Relaxed surfaces of GaAl3N4 (Pm)

Miller indices refer to the conventional cell with roughly a = 5.0 Å, b = 3.1 Å, c = 5.4 Å, beta = 90.0°. A slab's termination, or an adsorbate's site, needn't be the most stable one. Unless it was free, the lattice is the bulk crystal's, which may come from another functional.

A (001) slab (9 Al, 3 Ga and 12 N atoms), relaxed in r2SCAN+rVV10 with the first 8 atoms held:
24
Lattice="3.121 0 0 0 5.0313 0 0 0 28.3427" pbc="T T F"
N 0 3.071 12.374
Ga 0 5.027 12.373
N 1.56 0.628 13.316
Al 1.56 2.517 13.285
N 1.56 3.129 15.08
Al 1.56 5.029 15.081
N 0 0.617 15.938
Al 0 2.517 15.969
N 0 3.09 7.03
Ga 0 4.884 7.207
Al 1.56 2.54 7.809
N 1.56 0.658 7.896
N 1.56 3.134 9.683
Al 1.56 5.022 9.709
N 0 0.626 10.529
Al 0 2.533 10.553
Ga 0 0.007 17.795
N 0 3.072 17.779
Al 1.56 2.502 18.649
N 1.56 0.622 18.73
N 1.56 3.153 20.489
Al 1.56 0.031 20.584
Al 0 2.388 21.108
N 0 0.638 21.322

A (011) slab (12 Al, 4 Ga and 16 N atoms), relaxed in r2SCAN+rVV10 with the first 16 atoms held:
32
Lattice="5.0313 0 0 -0.0034 6.24 0 0 0 22.9703" pbc="T T F"
N 0.631 0.036 9.712
Al 2.52 0.009 9.697
N 0.62 3.087 9.673
Al 2.52 3.114 9.688
Al 0.001 1.564 10.595
N 3.133 1.564 10.595
N 3.071 4.68 10.592
Ga 5.027 4.679 10.592
N 0.62 1.526 12.375
Al 2.52 1.553 12.391
N 0.628 4.715 12.415
Al 2.517 4.688 12.399
Al 0.001 0.003 13.298
N 3.133 0.003 13.297
N 3.071 3.119 13.295
Ga 5.027 3.118 13.295
N 0.652 1.602 6.988
N 0.65 4.644 7.014
Al 2.399 1.572 7.22
Al 2.398 4.673 7.232
Ga 0.05 0.008 7.785
Al 0.041 3.117 7.808
N 3.115 0.005 7.858
N 3.164 3.12 7.863
N 0.657 6.213 15.108
N 0.671 3.145 15.178
Al 2.557 3.131 15.184
Al 2.555 6.228 15.165
Ga 4.898 1.554 15.795
Al 4.916 4.686 15.77
N 3.101 1.556 15.945
N 3.168 4.684 15.927

A (010) slab (12 Al, 4 Ga and 16 N atoms), relaxed in r2SCAN+rVV10 with the first 16 atoms held:
32
Lattice="5.0313 0 0 -0.0034 5.4035 0 0 0 24.8635" pbc="T T F"
N 3.074 0.001 10.091
Ga 5.03 0 10.091
N 0.62 3.565 10.091
Al 2.52 3.596 10.091
N 0.631 0.943 11.651
Al 2.52 0.912 11.651
Al 0.001 2.708 11.651
N 3.133 2.707 11.651
N 3.074 0.001 13.212
Ga 5.03 0 13.212
N 0.62 3.565 13.212
Al 2.52 3.596 13.212
N 0.631 0.943 14.772
Al 2.52 0.912 14.772
Al 0.001 2.708 14.772
N 3.133 2.707 14.772
N 0.662 3.567 6.986
N 3.12 5.398 6.994
Ga 4.939 5.245 7.13
Al 2.426 3.752 7.171
N 0.65 0.946 8.506
Al 2.535 0.92 8.487
Al 0.015 2.698 8.487
N 3.149 2.701 8.525
N 0.635 3.567 16.346
N 3.084 5.4 16.344
Al 2.535 3.603 16.37
Ga 0.012 5.396 16.397
Al 2.425 1.067 17.709
Al 4.944 2.532 17.708
N 3.176 2.689 17.846
N 0.663 0.918 17.945

A (013) slab (21 Al, 7 Ga and 28 N atoms), relaxed in r2SCAN+rVV10 with the first 24 atoms held:
56
Lattice="5.0313 0 0 -0.0034 10.8103 0 0 0 23.3688" pbc="T T F"
Al 0.001 2.705 10.128
N 3.133 2.705 10.127
N 0.62 4.485 10.09
Al 2.52 4.5 10.117
N 3.071 8.108 10.123
Ga 5.027 8.107 10.122
Al 2.517 9.914 10.132
N 0.628 9.93 10.159
Al 0.001 0.002 11.688
N 3.133 0.001 11.687
N 0.62 1.782 11.65
Al 2.52 1.797 11.677
N 3.071 5.404 11.683
Ga 5.027 5.404 11.682
N 0.628 7.227 11.719
Al 2.517 7.211 11.692
N 3.071 2.701 13.243
Ga 5.027 2.701 13.242
Al -0.002 8.109 13.248
N 3.129 8.109 13.247
N 0.617 9.889 13.21
Al 2.517 9.905 13.237
N 0.628 4.524 13.279
Al 2.517 4.508 13.252
N 3.118 2.722 7.026
N 0.66 4.57 6.997
N 0.663 9.871 6.977
N 3.177 8.115 7.054
Ga 4.936 2.892 7.167
Al 2.423 4.369 7.198
Al 4.946 8.255 7.19
Al 2.426 9.736 7.198
Ga 0.016 0.009 8.503
Al 2.536 1.801 8.527
Al 0.015 5.416 8.517
N 0.638 7.18 8.518
Al 2.534 7.194 8.522
N 3.092 0.007 8.554
N 0.647 1.826 8.573
N 3.145 5.41 8.56
N 3.083 -0.001 14.819
N 3.146 5.415 14.808
N 0.634 7.191 14.784
Al 2.531 7.194 14.833
N 0.643 1.81 14.865
Al 2.532 1.798 14.857
Al 0.017 5.421 14.857
Ga 0.004 10.809 14.862
Al 4.943 2.885 16.181
Al 2.428 4.351 16.156
Ga 4.931 8.257 16.205
Al 2.411 9.749 16.188
N 3.175 2.729 16.321
N 0.66 4.507 16.33
N 3.111 8.104 16.339
N 0.651 9.931 16.441

A (001) slab (12 Al, 4 Ga and 16 N atoms), relaxed in r2SCAN+rVV10 with the first 12 atoms held:
32
Lattice="3.121 0 0 0 5.0313 0 0 0 33.7462" pbc="T T F"
N 1.56 0.628 13.316
Al 1.56 2.517 13.285
N 1.56 3.129 15.08
Al 1.56 5.029 15.081
N 0 0.617 15.938
Al 0 2.517 15.969
N 0 3.067 17.778
Ga 0 5.023 17.777
N 1.56 0.625 18.719
Al 1.56 2.513 18.689
N 1.56 3.126 20.484
Al 1.56 5.026 20.485
N 0 3.088 7.034
Ga 0 4.882 7.212
Al 1.56 2.538 7.813
N 1.56 0.656 7.901
N 1.56 3.132 9.688
Al 1.56 5.02 9.714
N 0 0.624 10.535
Al 0 2.53 10.556
N 0 3.069 12.378
Ga 0 5.022 12.38
N 0 0.612 21.342
Al 0 2.509 21.363
Ga 0 0 23.198
N 0 3.066 23.176
Al 1.56 2.497 24.045
N 1.56 0.617 24.13
N 1.56 3.147 25.886
Al 1.56 0.026 25.984
Al 0 2.383 26.506
N 0 0.633 26.722

A (31-1) slab (24 Al, 8 Ga and 32 N atoms), relaxed in r2SCAN+rVV10 with the first 28 atoms held:
64
Lattice="6.24 0 0 -1.5544 9.5406 0 0 0 24.3414" pbc="T T F"
N 1.563 3.327 10.006
Al -0.003 4.387 10.014
Al 3.132 4.38 10.008
N 4.687 3.294 10.056
Ga 0 0.001 10.243
Al 1.571 9.537 10.245
N 1.596 0.414 11.246
N 4.648 0.453 11.258
N 3.124 5.624 11.432
Al 1.558 6.683 11.44
Al 4.693 6.676 11.434
N 0.007 5.59 11.481
Ga 1.561 2.297 11.669
Al 4.686 2.292 11.67
N -0.031 2.749 12.683
N 3.157 2.711 12.671
N 1.568 7.886 12.907
N 4.685 7.92 12.857
Al 0.014 8.973 12.859
Al 3.119 8.979 12.865
Al 0.007 4.588 13.096
Ga 3.122 4.593 13.094
N 1.53 5.046 14.109
N 4.718 5.007 14.096
N 4.684 0.642 14.332
N 1.56 0.676 14.282
Al -0.006 1.735 14.29
Al 3.13 1.728 14.284
N 2.37 3.049 7.019
N 3.926 3.123 7.104
N 0 8.321 7.24
N 3.135 8.386 7.167
Al 1.556 9.161 7.396
Al 4.7 9.2 7.36
Ga 1.638 4.683 7.562
Al 4.57 4.732 7.597
N -0.036 5.31 8.268
N 3.134 5.472 8.417
N 0.012 1.164 8.47
Al 1.665 2.079 8.529
Al 4.594 2.077 8.535
N 3.127 0.949 8.68
Al 0.006 7.233 8.732
Ga 3.115 7.323 8.772
N 1.508 7.681 9.806
N 4.734 7.655 9.784
Al 1.57 6.9 14.539
Ga 4.681 6.908 14.527
N 0.034 7.337 15.522
N 3.096 7.384 15.526
N 3.129 2.986 15.718
N -0.004 2.976 15.767
Al 4.675 4.031 15.758
Al 1.572 4.057 15.756
Ga 0.012 9.189 16.045
Al 3.128 9.231 16.01
N 3.181 0.104 16.946
N 6.189 0.136 16.928
Al 0.004 6.13 16.926
Al 3.124 6.158 16.921
N 1.57 5.318 17.113
N 4.679 5.304 17.114
Al 0.292 1.846 17.216
Ga 2.719 1.846 17.311

A (311) slab (24 Al, 8 Ga and 32 N atoms), relaxed in r2SCAN+rVV10 with the first 28 atoms held:
64
Lattice="6.24 0 0 1.5599 9.5433 0 0 0 24.3961" pbc="T T F"
Ga 0 0.001 10.056
Al 3.125 0.001 10.061
N 6.208 8.434 10.101
N 3.156 8.462 10.13
Al 1.554 5.148 10.299
Al 4.689 5.156 10.302
N 3.12 5.626 11.244
N 6.244 5.596 11.297
N 3.087 1.187 11.526
Al 1.564 2.298 11.486
Ga 4.679 2.297 11.481
N 6.275 1.215 11.555
Al 6.233 7.445 11.724
Al 3.128 7.453 11.727
N 1.559 7.922 12.669
N 4.683 7.892 12.721
Ga 3.118 4.594 12.906
Al 6.243 4.594 12.911
N 1.526 3.483 12.951
N 4.714 3.512 12.98
Al 3.112 0.198 13.148
Al 6.248 0.206 13.152
N 1.562 0.645 14.146
N 4.678 0.675 14.094
Ga 1.557 6.89 14.331
Al 4.682 6.891 14.336
N 3.153 5.808 14.405
N 6.205 5.78 14.376
N 2.332 8.32 7.076
N 3.099 3.871 7.249
N 6.273 3.895 7.249
N 6.993 8.306 7.158
Al 1.569 4.755 7.432
Ga 4.684 4.771 7.383
Al 1.446 0.36 7.665
Al 4.786 0.368 7.662
N 3.118 0.906 8.31
N 6.237 1.158 8.43
Ga 3.05 7.237 8.548
N 4.721 6.263 8.606
Al 6.341 7.237 8.575
N 1.536 6.078 8.706
Al 3.116 2.844 8.793
Al 6.249 2.94 8.844
N 1.583 3.284 9.841
N 4.661 3.332 9.788
Al 1.549 2.504 14.586
Al 4.688 2.514 14.579
N 3.121 2.986 15.503
N 6.236 2.976 15.548
N 4.657 8.11 15.818
Al 3.12 9.221 15.816
Ga 6.235 9.215 15.828
N 1.576 8.131 15.864
Al 3.125 4.78 16.066
Al 6.237 4.828 16.052
N 1.547 5.26 16.909
N 4.695 5.26 16.924
Ga 3.119 1.786 17.011
Al 6.24 1.814 16.985
N 1.525 0.927 17.181
N 4.713 0.941 17.284
Al 1.881 6.96 17.306
Al 4.361 6.965 17.293

A (302) slab (48 Al, 16 Ga and 64 N atoms), relaxed in r2SCAN+rVV10 with the first 56 atoms held:
128
Lattice="6.242 0 0 0 19.0851 0 0 0 24.3578" pbc="T T F"
Al 0 7.459 10.025
Al 3.121 7.459 10.025
Al 1.56 16.985 10.032
Al 4.681 16.985 10.032
N 0 18.052 10.022
N 3.121 18.052 10.022
N 1.56 8.537 10.076
N 4.681 8.537 10.076
Al 1.56 2.292 10.265
Al 4.681 2.292 10.265
Ga 0 11.838 10.259
Ga 3.121 11.838 10.259
N 0 1.891 11.243
N 3.121 1.891 11.243
N 1.56 11.371 11.294
N 4.681 11.371 11.294
N 0 6.213 11.447
N 3.121 6.213 11.447
Al 0 14.705 11.449
Al 3.121 14.705 11.449
Al 1.56 5.147 11.457
Al 4.681 5.147 11.457
N 1.56 15.784 11.5
N 4.681 15.784 11.5
Ga 0 -0.001 11.683
Ga 3.121 -0.001 11.683
Al 1.56 9.539 11.69
Al 4.681 9.539 11.69
N 0 9.137 12.668
N 3.121 9.137 12.668
N 1.56 18.618 12.718
N 4.681 18.618 12.718
Al 0 2.867 12.874
Al 3.121 2.867 12.874
N 1.56 3.946 12.925
N 4.681 3.946 12.925
Al 1.56 12.394 12.881
Al 4.681 12.394 12.881
N 0 13.46 12.871
N 3.121 13.46 12.871
Ga 0 7.246 13.108
Ga 3.121 7.246 13.108
Al 1.56 16.786 13.114
Al 4.681 16.786 13.114
N 1.56 6.78 14.143
N 4.681 6.78 14.143
N 0 16.384 14.092
N 3.121 16.384 14.092
Al 1.56 0.556 14.306
Al 4.681 0.556 14.306
N 0 1.622 14.296
N 3.121 1.622 14.296
Al 0 10.114 14.298
Al 3.121 10.114 14.298
N 1.56 11.192 14.349
N 4.681 11.192 14.349
N 2.325 8.705 7.097
N 3.917 8.705 7.098
N 3.908 18.322 7.057
N 5.458 18.326 7.056
N 3.115 3.448 7.179
N 0.007 3.482 7.176
N 4.69 13.028 7.28
N 1.551 13.055 7.263
Al 1.555 2.628 7.375
Al 4.688 2.658 7.394
Al 0.005 12.188 7.402
Al 3.115 12.233 7.421
Al 1.673 7.107 7.614
Al 4.568 7.108 7.618
Ga 3.214 16.676 7.583
Ga 6.152 16.679 7.578
N 0 6.591 8.242
N 1.56 16.056 8.299
N 3.119 6.349 8.429
Al 1.652 9.742 8.537
Al 4.59 9.747 8.533
N 0.003 10.67 8.491
N 4.686 15.884 8.457
Al 3.211 0.223 8.556
Al 6.151 0.22 8.562
N 1.558 1.169 8.555
N 3.118 10.86 8.648
N 4.683 1.345 8.696
Ga 6.241 4.597 8.738
Al 1.559 14.147 8.749
Ga 3.123 4.497 8.797
Al 4.682 14.078 8.8
N 1.536 4.119 9.83
N 4.708 4.14 9.84
N 0.017 13.736 9.787
N 3.102 13.759 9.79
Ga 0.007 14.474 14.548
Ga 3.114 14.475 14.54
Al 1.564 4.93 14.551
Al 4.678 4.929 14.557
N 0.004 4.501 15.511
N 3.117 4.498 15.504
N 1.564 13.979 15.574
N 4.677 14.009 15.567
N 0.004 8.844 15.738
N 3.118 8.845 15.738
Al 1.561 7.801 15.78
Al 4.681 7.771 15.774
Al 0.002 17.331 15.772
Al 3.12 17.349 15.764
N 1.573 18.411 15.778
N 4.67 18.408 15.777
Ga 3.12 2.607 16.039
Al 1.561 12.128 16.03
Al 4.68 12.199 16.029
Ga 0.001 2.643 16.066
Al 0.005 5.695 16.935
Al 3.117 5.684 16.928
N 0.005 11.737 16.896
N 3.116 11.735 16.899
Al 1.565 15.228 16.94
Al 4.677 15.244 16.945
N 1.587 2.153 16.998
N 4.655 2.151 16.994
N 1.563 6.531 17.139
N 4.68 6.504 17.126
N 0.003 16.058 17.115
N 3.118 16.087 17.128
Al 1.238 0.43 17.266
Al 5.003 0.429 17.264
Ga 3.483 9.988 17.297
Ga 5.881 9.989 17.296

A (301) slab (42 Al, 14 Ga and 56 N atoms), relaxed in r2SCAN+rVV10 with the first 40 atoms held:
112
Lattice="6.242 0 0 0 16.9763 0 0 0 25.2007" pbc="T T F"
N 1.56 15.322 10.766
N 4.681 15.322 10.766
Al 1.56 4.07 10.979
Al 4.681 4.07 10.979
N 1.56 5.942 11.057
N 4.681 5.942 11.057
Al 1.56 11.693 11.25
Al 4.681 11.693 11.25
N 0 12.728 11.508
N 3.121 12.728 11.508
Ga 0 1.494 11.774
Ga 3.121 1.494 11.774
N 0 3.435 11.825
N 3.121 3.435 11.825
Al 0 9.13 12.047
Al 3.121 9.13 12.047
N 1.56 10.161 12.368
N 4.681 10.161 12.368
Al 1.56 15.885 12.581
Al 4.681 15.885 12.581
N 1.56 0.782 12.658
N 4.681 0.782 12.658
Al 1.56 6.533 12.851
Al 4.681 6.533 12.851
N 0 7.567 13.11
N 3.121 7.567 13.11
Ga 0 13.309 13.376
Ga 3.121 13.309 13.376
N 0 15.25 13.426
N 3.121 15.25 13.426
Al 0 3.97 13.648
Al 3.121 3.97 13.648
N 1.56 5 13.969
N 4.681 5 13.969
Al 1.56 10.724 14.182
Al 4.681 10.724 14.182
N 1.56 12.597 14.26
N 4.681 12.597 14.26
Al 1.56 1.372 14.453
Al 4.681 1.372 14.453
N 0 2.126 6.989
Ga 0 0.317 7.147
Al 3.121 7.746 7.524
Al 0 7.747 7.559
N 1.56 8.55 7.602
N 4.682 8.55 7.602
N 1.488 16.33 7.817
N 4.754 16.33 7.817
N 3.121 5.97 8.089
Al 1.57 14.616 8.086
Al 4.672 14.616 8.086
Al 1.557 5.059 8.234
Al 4.685 5.059 8.234
N 0 5.99 8.185
Ga 3.121 11.827 8.357
N 0 13.742 8.577
N 3.121 13.791 8.627
Al 0 2.465 8.732
Ga 0 11.903 8.845
Al 3.121 2.513 9.069
N 1.582 3.518 9.161
N 4.66 3.518 9.161
Al 1.565 9.266 9.316
Al 4.677 9.266 9.316
N 1.586 11.122 9.409
N 4.656 11.122 9.409
Al 1.547 16.9 9.572
Al 4.695 16.9 9.572
N 3.121 0.916 9.892
N 0 0.964 9.908
N 0 8.611 10.164
N 3.121 8.609 10.169
Ga 0 6.713 10.29
Ga 3.121 6.721 10.313
Al 0 14.331 10.547
Al 3.121 14.294 10.521
N 0 2.368 14.635
N 3.121 2.37 14.644
Ga 0 8.149 15.027
Ga 3.121 8.149 15.028
N 0 10.065 14.963
N 3.121 10.06 14.955
Al 3.121 15.749 15.215
Al 0 15.705 15.298
N 1.56 16.752 15.557
N 4.682 16.752 15.557
Al 1.564 5.509 15.833
Al 4.678 5.509 15.833
N 1.56 7.388 15.841
N 4.682 7.388 15.841
Al 1.473 13.118 16.105
Al 4.769 13.118 16.105
N 3.121 14.125 16.237
N 0 14.207 16.306
N 0 4.841 16.468
N 3.121 4.863 16.509
Ga 0 2.988 16.679
Ga 3.121 3.028 16.761
Al 3.121 10.643 16.94
Al 0 10.636 16.979
N 1.562 11.581 17.037
N 4.68 11.581 17.037
Al 1.768 0.475 17.274
Al 4.474 0.475 17.274
N 1.539 2.194 17.391
N 4.703 2.194 17.391
Al 1.562 8.271 17.486
Al 4.68 8.271 17.486
N 3.121 9.009 17.839
N 0 8.997 17.856
Ga 3.121 14.866 17.884
N 3.121 16.617 18.233
